Relaxed surfaces of Ti3C2Ag7 (P-3m1)

Miller indices refer to the conventional cell with roughly a = 3.0 Å, c = 23.2 Å. A slab's termination, or an adsorbate's site, needn't be the most stable one. Unless it was free, the lattice is the bulk crystal's, which may come from another functional.

A (0001) slab (7 Ag, 2 C and 3 Ti atoms), relaxed in r2SCAN with the first 7 atoms held:
12
Lattice="3.026 0 0 -1.513 2.6206 0 0 0 35.5253" pbc="T T F"
Ti 0 0 12.058
C 0 1.747 13.364
Ti 1.513 0.874 14.441
Ag 0 0 16.766
Ag 0 1.747 19.079
Ag 1.513 0.874 21.356
Ag 0 0 23.627
Ag 0 0 7.412
Ti 0 1.747 9.686
C 1.513 0.874 10.751
Ag 0 1.747 25.89
Ag 1.513 0.874 28.139

A (0001) slab (7 Ag, 2 C and 3 Ti atoms), relaxed in r2SCAN with the first 8 atoms held:
12
Lattice="3.026 0 0 -1.513 2.6206 0 0 0 35.5613" pbc="T T F"
Ag 0 1.747 11.893
Ag 1.513 0.874 14.169
Ag 0 0 16.482
Ti 0 1.747 18.808
C 1.513 0.874 19.885
Ti 0 0 21.19
C 0 1.747 22.496
Ti 1.513 0.874 23.573
Ag 1.513 0.874 7.376
Ag 0 0 9.631
Ag 0 0 25.882
Ag 0 1.747 28.164
